Relaxed structures: amorphous B41H23N21Si15 at 1.974 g/cm³

A learned potential made each cell by melting and quenching, and DFT then relaxed it at 0 K.

A cell of the glass, at a fixed density (B49H28N25Si18), relaxed in r2SCAN+rVV10:
120
Lattice="10.5944 0 0 0 10.5944 0 0 0 10.5944" pbc="T T T"
Si 6.599 4.29 0.042
H 7.877 0.874 0.075
B 9.439 9.555 0.112
H 10.089 1.933 0.348
B 4.128 8.754 0.363
H 8.358 9.436 0.608
N 4.709 10.045 0.63
N 5.371 3.254 0.711
Si 7.748 6.917 0.72
Si 10.372 0.403 1.139
N 7.108 5.386 1.255
Si 9.939 7.308 1.455
Si 2.69 7.887 1.509
B 1.394 4.739 1.725
H 6.687 7.819 1.947
B 4.83 10.578 1.966
H 9.525 3.933 2.14
H 3.847 4.176 2.148
H 1.45 2.281 2.206
Si 5.575 2.468 2.181
N 4.225 1.347 2.354
Si 1.451 9.885 2.445
B 0.459 5.994 2.531
B 2.227 6.149 2.544
B 6.678 5.104 2.604
B 1.423 3.342 2.739
B 10.531 4.32 2.667
B 2.832 4.469 2.659
N 6.278 3.794 3.043
Si 9.099 0.47 3.057
B 6.421 7.53 3.124
Si 9.974 8.964 3.113
Si 6.896 0.973 3.352
B 5.388 9.916 3.437
B 3.561 0.737 3.489
N 6.593 6.195 3.585
N 2.108 0.427 3.669
N 5.902 8.598 3.897
B 1.331 6.39 4.036
B 10.515 5.352 4.079
B 2.809 5.469 4.111
B 0.5 3.676 4.214
B 2.307 3.755 4.199
B 6.46 3.417 4.403
N 4.435 10.591 4.374
H 1.241 7.509 4.525
H 3.776 5.898 4.64
Si 9.918 7.121 4.575
N 6.601 2.022 4.752
H 2.979 2.962 4.814
B 6.234 5.795 4.945
B 1.394 4.957 5.075
Si 1.634 0.668 5.282
B 10.311 2.734 5.346
N 6.357 4.448 5.37
H 8.955 10.367 5.533
Si 5.803 8.341 5.562
H 0.938 9.696 5.624
B 4.06 10.303 5.691
N 5.716 6.732 5.895
N 0.504 1.662 6.004
N 9.094 3.163 5.985
H 7.283 8.761 6.014
B 6.573 1.679 6.142
N 2.956 0.41 6.296
H 1.441 5.04 6.25
B 9.802 7.837 6.348
N 4.816 9.355 6.44
H 6.76 0.563 6.497
B 9.247 9.684 6.471
B 0.298 9.256 6.624
B 6.122 4.085 6.711
H 1.946 7.38 6.762
B 8.141 8.477 6.912
H 8.009 5.959 6.992
N 6.207 2.691 7.114
B 5.37 6.366 7.239
B 0.908 7.759 7.209
B 9.295 3.108 7.258
B 8.598 6.905 7.387
H 0.006 5.425 7.473
B 10.307 6.564 7.609
B 2.953 0.601 7.722
N 5.802 5.107 7.672
Si 0.331 1.393 7.761
B 4.902 9.596 7.84
H 4.702 7.081 7.911
B 10.122 10.231 7.853
B 8.467 9.739 8.048
B 0.791 9.145 8.297
H 7.694 10.576 8.338
N 1.949 1.405 8.399
B 5.645 2.433 8.406
N 9.937 2.712 8.408
N 4.027 10.551 8.427
H 5.751 9.103 8.483
B 8.013 8.095 8.607
B 0.342 7.62 8.841
H 1.76 9.589 8.808
B 9.324 7.033 8.932
N 4.731 3.425 8.984
B 5.551 4.6 8.97
B 9.695 8.946 9.161
H 1.843 4.311 9.303
N 6.1 1.386 9.363
H 5.938 7.079 9.639
B 2.232 1.862 9.717
H 9.098 6.154 9.766
B 6.859 7.846 9.834
H 4.094 8.358 9.837
Si 4.645 0.551 9.891
Si 9.624 3.263 10.034
B 7.307 1.739 10.067
N 7.88 3.128 10.162
N 3.522 1.793 10.331
B 4.427 2.903 10.318
H 6.494 8.87 10.332
H 1.351 2.327 10.372
Si 0.953 4.75 10.419
Si 1.078 7.098 10.521

A cell of the glass, at a fixed density (B48H27N25Si18), relaxed in r2SCAN+rVV10:
118
Lattice="10.5648 0 0 0 10.5648 0 0 0 10.5648" pbc="T T T"
B 9.597 5.387 0.031
Si 2.32 1.088 0.109
B 4.186 2.161 0.214
B 3.566 3.923 0.277
Si 0.435 4.062 0.291
B 5.976 7.528 0.313
B 8.531 1.129 0.543
B 7.966 5.271 0.515
N 5.459 1.548 0.573
B 4.888 4.899 0.585
Si 1.976 7.159 0.552
B 7.524 6.989 1.005
H 3.51 9.612 1.017
B 4.689 6.587 1.106
B 6.555 4.299 1.239
Si 9.006 8.233 1.363
N 3.425 7.265 1.513
H 9.086 1.274 1.578
Si 1.181 2.329 1.644
B 3.167 2.66 1.612
Si 0.031 6.491 1.596
H 6.418 10.343 1.581
B 5.556 0.625 1.673
H 6.73 3.22 1.739
B 6.149 6.985 1.999
B 5.499 5.386 2.171
B 7.312 5.608 2.164
B 3.436 8.48 2.294
H 9.595 3.275 2.424
H 2.344 8.919 2.628
N 8.777 9.505 2.579
H 9.635 10.061 2.583
H 0.598 1.582 2.78
N 4.761 0.616 2.871
H 6.115 7.757 2.873
H 4.954 5.063 3.176
B 10.163 5.639 3.317
B 9.653 3.962 3.385
Si 4.092 2.097 3.532
B 8.406 5.256 3.488
H 7.346 1.106 3.606
Si 4.683 9.59 3.572
H 1.681 4.173 3.773
Si 7.824 10.059 3.861
B 0.606 4.482 4.181
H 8.902 7.68 4.324
N 6.315 9.378 4.278
B 9.187 6.541 4.469
N 5.445 2.803 4.58
B 8.414 3.778 4.578
Si 7.083 2.327 4.71
H 3.07 6.188 4.659
N 3.001 1.614 4.89
B 0.292 6.106 4.869
B 10.09 3.326 4.988
H 1.089 6.985 5.002
N 3.758 9.693 5.071
N 8.883 10.432 5.148
H 10.411 2.184 5.16
B 8.11 5.388 5.246
H 9.76 9.922 5.165
B 2.85 0.235 5.313
B 6.392 8.534 5.433
H 7.073 5.764 5.601
H 7.452 8.126 5.737
B 0.248 4.653 5.911
B 2.737 2.559 5.996
N 3.355 3.844 5.972
Si 5.075 3.769 6.007
Si 3.371 5.569 5.966
B 9.579 5.864 6.034
N 7.321 1.446 6.221
B 9.099 4.201 6.167
N 5.143 5.477 6.177
B 4.035 8.811 6.161
N 1.79 10.521 6.238
B 8.46 0.571 6.329
N 5.296 8.142 6.278
H 8.973 8.504 6.615
H 1.009 4.503 6.808
B 1.216 1.04 7.066
H 8.742 3.748 7.215
H 9.781 6.357 7.19
Si 5.644 6.711 7.247
B 1.829 9.49 7.224
N 2.075 2.168 7.262
N 3.037 8.614 7.336
B 6.776 2.015 7.441
N 5.803 3.083 7.436
N 9.096 0.304 7.62
B 10.528 0.157 7.741
Si 8.773 7.543 7.684
Si 2.925 6.762 7.979
N 7.241 6.843 8.01
H 3.496 8.984 8.208
N 0.757 9.552 8.183
N 4.547 6.601 8.606
N 7.226 1.515 8.735
B 8.366 0.626 8.797
B 5.42 3.421 8.821
H 2.063 4.951 8.837
Si 2.459 2.678 8.92
N 4.21 2.9 9.391
B 1.668 6.161 9.385
B 9.724 7.957 9.358
B 0.666 8.838 9.451
B 0.01 6.465 9.614
Si 7.101 6.353 9.664
H 3.723 9.661 9.652
B 5.098 6.254 9.949
B 2.118 4.384 9.991
N 8.856 0.128 10.123
B 6.284 4.489 10.077
B 9.343 9.309 10.241
Si 6.905 2.132 10.361
N 1.682 8.779 10.416
H 5.833 8.653 10.502
B 2.843 9.744 10.518

A cell of the glass, at a fixed density (B50H27N25Si18), relaxed in r2SCAN+rVV10:
120
Lattice="10.6189 0 0 0 10.6189 0 0 0 10.6189" pbc="T T T"
H 0.345 7.779 0.152
B 0.89 0.617 0.273
Si 8.253 1.986 0.305
B 4.209 8.124 0.27
Si 8.461 5.831 0.44
B 2.732 7.169 0.421
Si 6.525 0.526 0.503
B 1.356 2.233 0.532
B 4.518 0.739 0.594
B 1.346 8.146 0.686
B 1.733 9.84 0.833
Si 8.422 8.097 1.054
B 3.693 9.884 1.054
H 4.651 6.032 1.525
B 3.982 7.002 1.609
H 6.059 4.377 1.804
B 1.051 1.199 1.942
B 8.752 2.992 1.85
H 3.785 4.62 1.922
B 4.786 8.528 1.867
B 2.193 2.61 1.984
H 9.814 3.5 2.039
H 10.257 5.878 2.108
Si 4.106 1.882 2.248
Si 7.488 4.555 2.168
B 2.136 7.272 2.214
B 1.164 8.912 2.241
B 2.389 10.161 2.392
Si 6.698 8.507 2.486
B 3.358 3.775 2.613
H 0.048 9.065 2.661
Si 0.91 5.763 2.884
B 3.97 9.576 2.926
Si 6.561 0.148 2.95
B 2.433 1.097 3.016
B 1.634 3.877 3.099
B 3.779 7.786 3.161
Si 7.979 2.049 3.344
B 1.061 2.104 3.285
B 2.357 8.787 3.488
N 4.912 10.524 3.656
N 7.708 5.161 3.782
H 5.011 5.576 3.787
N 6.496 7.36 3.774
B 5.181 6.741 3.882
B 4.352 3.058 4.013
H 5.379 3.575 4.346
B 2.916 4.084 4.291
H 0.485 6.147 4.268
B 7.581 6.53 4.272
Si 4.232 1.063 4.738
B 2.002 1.347 4.665
B 1.51 3.034 4.654
N 8.284 2.906 4.822
H 3.052 5.14 4.838
B 8.135 4.346 4.898
B 3.883 7.353 4.931
B 1.888 8.637 5.12
B 3.082 2.657 5.276
H 0.555 3.32 5.408
H 4.837 6.728 5.417
B 8.621 6.522 5.639
Si 0.675 0.404 5.835
N 9.521 0.593 5.806
N 2.87 7.785 5.815
N 0.808 9.249 5.944
N 8.39 5.138 6.104
B 8.797 9.986 6.173
N 5.087 0.764 6.273
Si 8.752 2.051 6.261
N 9.691 7.219 6.264
B 9.906 8.68 6.328
H 3.317 2.878 6.412
H 5.159 8.552 6.44
B 6.541 0.599 6.544
N 7.369 9.988 6.503
B 0.388 3.617 6.814
N 0.988 4.927 6.933
N 7.261 1.756 7.079
H 1.028 0.943 7.168
N 9.711 3.136 7.194
B 2.645 7.316 7.22
B 4.433 1.498 7.365
H 1.453 2.905 7.38
Si 0.119 6.357 7.363
N 5.551 8.466 7.366
B 0.799 8.875 7.494
B 6.862 9.021 7.52
B 1.943 4.141 7.582
H 3.331 1.186 7.715
Si 8.685 4.496 7.67
N 1.308 7.487 7.739
H 10.113 8.925 7.678
B 6.561 2.746 7.857
N 3.743 6.812 8.004
N 5.126 2.551 8.066
H 1.125 9.756 8.224
H 10.034 1.064 8.401
N 7.249 3.901 8.429
N 3.075 4.278 8.356
B 4.801 7.781 8.383
N 9.664 5.618 8.526
B 4.409 3.678 8.57
B 3.869 5.533 8.6
N 7.58 8.673 8.726
N 5.055 4.85 9.099
B 6.478 4.93 9.159
H 2.732 9.137 9.269
Si 9.831 0.684 9.805
N 5.164 7.923 9.775
B 10.063 5.529 9.896
N 7.156 5.952 9.864
Si 6.83 7.621 9.959
Si 8.17 9.712 10.031
H 0.595 5.53 10.202
H 1.845 1.323 10.283
H 4.094 1.362 10.271
H 2.567 6.187 10.382
B 2.705 8.848 10.421
H 0.799 3.117 10.568

A cell of the glass, at a fixed density (B49H28N25Si18), relaxed in r2SCAN+rVV10:
120
Lattice="10.5944 0 0 0 10.5944 0 0 0 10.5944" pbc="T T T"
B 1.046 9.77 0.005
Si 3.862 8.161 0.126
H 6.102 1.448 0.239
H 3.058 6.91 0.233
B 5.06 1.983 0.443
B 0.371 0.581 0.761
B 9.284 0.841 0.791
B 1.403 3.354 0.816
B 2.594 9.565 0.808
B 9.542 4.894 0.924
B 1.585 1.754 0.971
H 4.043 5.053 0.994
Si 8.165 7.787 1.027
H 5.606 10.201 1.182
H 9.042 2.263 1.308
H 0.859 6.628 1.347
B 2.908 0.756 1.371
H 7.045 4.467 1.364
Si 5.758 7.607 1.551
N 4.362 1.419 1.66
B 1.051 9.628 1.665
B 0.325 4.127 1.798
B 9.326 3.392 1.853
B 8.087 4.635 1.915
B 0.1 5.87 1.884
B 8.95 6.202 1.97
B 5.122 0.212 2.084
Si 8.501 10.076 2.22
B 1.443 0.813 2.373
B 2.459 10.081 2.456
H 3.51 3.336 2.561
B 3.975 2.275 2.825
H 5.782 4.998 2.826
H 2.99 7.71 2.752
H 6.74 1.798 2.878
B 5.318 6.096 2.851
Si 10.435 8.726 2.858
Si 6.526 9.127 3.179
B 10.306 3.433 3.299
B 8.572 3.77 3.393
B 0.575 4.954 3.354
H 2.982 9.675 3.428
N 5.382 10.431 3.421
B 8.323 5.518 3.485
B 9.936 6.262 3.461
B 3.108 7.004 3.693
Si 0.621 1.78 3.894
N 4.394 6.353 3.909
Si 7.59 2.223 4.016
H 7.427 6.029 4.095
N 4.119 1.817 4.155
B 1.97 5.331 4.224
B 9.687 4.732 4.339
Si 9.303 0.459 4.358
B 0.076 7.589 4.358
H 6.945 8.554 4.493
B 4.935 0.616 4.551
B 1.676 6.997 4.611
N 3.076 4.481 4.718
B 4.306 5.219 4.821
H 2.663 7.751 4.918
H 6.737 2.341 5.219
Si 3.15 2.854 5.21
N 1.603 2.124 5.344
H 1.565 6.059 5.448
H 9.742 4.683 5.537
N 5.325 4.902 5.773
Si 9.882 8.65 5.798
N 5.325 0.286 5.936
H 6.046 5.602 5.892
H 2.59 9.934 5.95
B 8.958 0.722 6.472
N 4.186 2.853 6.621
H 0.285 9.39 6.602
B 6.515 10.211 6.608
Si 1.06 1.458 6.827
B 5.139 3.936 6.785
N 7.642 0.556 6.965
B 2.173 10.373 6.987
N 9.935 1.598 7.099
H 3.342 6.65 7.084
Si 4.668 1.301 7.16
N 6.613 8.916 7.185
Si 8.232 8.233 7.44
H 1.177 7.552 7.656
B 7.193 1.624 7.829
H 2.061 9.341 7.803
N 3.321 0.487 7.892
N 1.627 5.356 7.92
B 3.007 5.838 7.9
B 5.646 8.045 7.947
B 9.456 2.695 7.998
N 1.806 2.342 8.127
N 8.014 2.77 8.12
N 5.87 4.093 8.126
B 7.473 6.465 8.078
N 6.071 6.663 8.078
B 0.82 6.525 8.167
B 3.381 9.674 8.225
N 5.848 1.64 8.34
B 7.366 4.034 8.259
N 8.041 5.24 8.578
N 10.208 3.691 8.706
Si 1.309 3.85 8.742
B 5.397 5.528 8.831
B 2.381 1.249 8.858
B 5.441 2.907 8.945
N 3.916 5.377 8.869
B 4.507 8.794 8.94
N 10.297 6.577 9.075
H 5.153 9.765 9.341
Si 9.497 5.065 9.521
Si 9.416 8.03 9.494
H 0.387 9.06 9.774
H 5.853 5.441 9.971
N 4.651 3.001 10.133
B 1.946 0.601 10.34
N 1.973 4.102 10.292
Si 3.616 4.485 10.303
H 8.547 0.988 10.444

A cell of the glass, at a fixed density (B48H27N25Si17), relaxed in r2SCAN+rVV10:
117
Lattice="10.4938 0 0 0 10.4938 0 0 0 10.4938" pbc="T T T"
B 1.69 9.08 0.099
B 3.349 9.558 0.19
B 10.154 6.906 0.313
B 5.364 7.862 0.492
B 9.447 8.554 0.514
N 4.411 8.853 0.56
B 0.187 9.78 0.68
N 7.453 6.234 0.75
B 0.615 8.157 1.147
H 8.435 8.737 1.112
Si 5.352 4.152 1.413
N 2.314 4.362 1.411
Si 7.505 3.258 1.515
Si 9.015 5.829 1.5
B 6.521 7.093 1.54
Si 10.014 0.952 1.636
B 2.859 3.154 2.027
H 4.992 5.457 1.989
N 4.282 2.96 2.098
N 8.937 4.164 2.057
H 0.914 7.988 2.271
B 7.19 1.506 2.402
B 1.674 5.208 2.407
N 8.429 0.748 2.554
H 2.203 6.268 2.6
B 4.55 1.656 2.661
B 2.109 1.779 2.664
N 5.855 1.035 2.844
N 0.743 1.342 2.9
N 3.281 1.007 3.031
N 9.191 6.611 3.036
N 6.745 7.117 2.962
B 9.905 3.879 3.068
N 0.587 4.825 3.216
H 4.545 6.759 3.411
B 8.038 7.12 3.619
B 3.254 10.236 3.682
B 5.805 10.326 3.658
B 8.4 10.352 3.691
B 5.663 6.569 3.803
H 9.677 3.108 3.942
N 4.54 9.654 3.98
N 1.982 9.658 4.075
Si 10.416 6.126 4.167
N 7.081 9.878 4.187
Si 0.678 0.295 4.311
H 6.171 4.057 4.305
N 9.653 9.949 4.309
B 6.126 5.186 4.732
B 1.936 8.343 4.662
N 0.663 7.573 4.761
B 4.46 8.519 4.836
B 7.014 8.629 4.85
N 8.185 7.762 4.941
H 3.557 5.429 5.241
N 3.193 7.907 5.227
Si 9.724 8.503 5.242
H 4.842 1.738 5.268
H 9.771 5.487 5.333
N 5.756 8.007 5.271
H 8.532 1.792 5.444
B 2.438 1.548 6.139
B 4.043 1.459 6.11
N 6.589 5.421 6.066
Si 3.251 6.499 6.22
B 0.923 1.097 6.282
H 3.744 4.336 6.527
B 8.581 1.851 6.632
Si 6.094 6.977 6.599
H 9.881 8.716 6.671
H 9.974 4.056 7.045
H 2.009 6.209 6.951
B 7.031 4.588 7.126
H 6.337 0.725 7.24
Si 3.727 3.095 7.287
N 4.567 6.735 7.344
H 8.508 9.809 7.323
B 10.122 1.46 7.35
B 7.588 3.02 7.379
H 3.002 9.514 7.384
H 7.033 7.663 7.488
Si 4.493 0.278 7.607
B 8.71 0.417 7.709
B 7.263 1.341 7.717
B 9.447 3.197 7.68
H 1.04 8.224 7.681
Si 1.972 0.092 7.79
H 5.194 9.489 7.854
H 0.32 5.76 8.448
N 7.334 5.124 8.501
B 4.458 7.171 8.692
B 8.062 3.826 8.833
B 0.608 8.293 8.788
B 0.094 2.299 8.857
Si 2.055 2.803 8.883
H 8.304 7.56 8.894
B 9.878 0.687 8.973
B 6.962 2.472 8.951
H 3.387 7.48 9.088
Si 5.038 2.908 9.168
B 0.207 6.683 9.179
B 0.84 9.995 9.338
B 8.012 1.025 9.425
B 9.405 7.739 9.419
B 9.856 9.413 9.545
B 9.552 3.487 9.59
Si 7.002 6.336 9.611
N 5.581 7.251 9.598
Si 3.566 0.979 9.696
H 7.48 0.17 10.069
H 10.13 4.381 10.111
B 8.082 2.739 10.208
B 9.581 1.869 10.302
N 4.632 4.234 10.269
Si 2.926 4.45 10.342
B 1.321 7.244 10.322
H 2.308 6.503 10.462

A cell of the glass, at a fixed density (B48H27N25Si18), relaxed in r2SCAN+rVV10:
118
Lattice="10.5648 0 0 0 10.5648 0 0 0 10.5648" pbc="T T T"
B 6.669 4.733 0.045
Si 7.8 0.271 0.078
N 4.242 8.781 0.081
B 6.986 3.104 0.194
Si 1.278 1.537 0.416
H 7.972 6.905 0.39
N 2.261 7.284 0.491
B 8.447 4.206 0.635
B 5.197 9.783 0.661
H 2.447 0.722 0.829
H 8.962 1.625 0.827
H 4.487 3.579 0.793
N 0.381 8.97 0.886
B 7.615 5.914 0.957
H 5.114 6.379 0.993
B 3.485 7.963 0.952
B 5.598 3.8 1.19
H 4.623 0.102 1.268
B 8.194 2.467 1.258
N 1.829 4.632 1.282
H 2.036 5.634 1.323
B 5.957 5.627 1.335
B 1.241 7.905 1.335
H 6.356 8.112 1.316
N 8.326 9.901 1.445
H 6.112 1.05 1.499
B 6.587 2.119 1.632
H 0.661 2.156 1.595
N 6.018 8.929 1.848
B 8.683 5.241 2.136
Si 9.917 9.572 2.184
H 9.651 5.907 2.321
N 3.803 7.848 2.327
B 8.922 3.588 2.422
B 7.198 9.687 2.355
B 7.101 5.89 2.628
B 5.792 2.984 2.844
B 5.837 4.689 2.847
N 1.215 7.691 2.81
B 4.976 8.427 2.827
B 7.633 2.543 2.924
Si 2.041 3.991 2.874
H 7.097 6.882 3.307
Si 3.844 2.432 3.537
B 7.683 4.381 3.483
Si 2.731 7.116 3.517
B 0.06 8.207 3.479
Si 10.538 3.04 3.567
H 3.033 9.94 3.592
N 2.748 5.411 3.677
N 7.175 10.208 3.666
Si 0.149 0.72 3.82
Si 8.086 1.06 4.135
Si 4.285 4.693 4.074
H 10.545 5.874 4.179
N 5.086 8.511 4.263
Si 2.549 0.519 4.396
H 10.471 8.132 4.656
B 8.403 4.593 5.042
B 3.984 7.854 4.965
Si 6.289 9.523 4.97
B 10.052 5.421 5.151
B 9.95 3.699 5.352
B 8.024 7.492 5.654
N 7.518 8.678 5.798
B 8.669 6.099 5.924
N 2.755 0.087 6.108
N 5.501 10.465 6.115
Si 9.996 0.336 6.151
Si 7.792 1.568 6.304
B 8.49 3.364 6.316
H 1.661 4.555 6.279
Si 4.836 4.566 6.297
B 0.48 4.656 6.402
N 3.925 7.975 6.398
B 7.711 4.866 6.644
B 10.243 6.195 6.743
Si 4.092 9.696 6.735
H 6.454 5.045 6.765
B 2.846 1.334 6.869
H 0.269 7.226 6.862
B 10.06 3.406 7.074
B 6.092 0.835 7.193
Si 4.617 2.387 7.172
Si 8.629 9.239 7.223
N 3.914 5.548 7.415
B 3.663 7.024 7.466
B 0.273 1.53 7.6
N 1.803 1.819 7.712
B 8.745 5.847 7.691
B 8.659 4.099 7.889
B 7.604 0.264 7.965
B 10.227 4.933 7.963
H 10.251 2.576 8.062
N 4.506 9.763 8.41
B 3.409 4.77 8.515
H 8.291 6.611 8.484
N 3.746 3.25 8.608
B 2.345 2.609 8.761
H 8.193 3.523 8.793
N 3.26 7.538 8.761
B 5.767 10.408 8.818
B 9.97 0.871 8.976
H 0.221 5.024 8.997
N 8.532 0.64 9.123
H 0.714 9.001 9.184
B 3.951 8.732 9.27
H 4.228 3.153 9.515
H 6.305 5.019 9.506
N 2.581 5.252 9.557
H 6.78 2.509 9.745
B 2.603 6.701 9.758
N 1.755 2.9 10.017
N 0.202 0.48 10.142
B 0.454 9.61 10.183
N 6.217 10.323 10.177
H 9.356 4.257 10.443
B 2.019 4.245 10.518
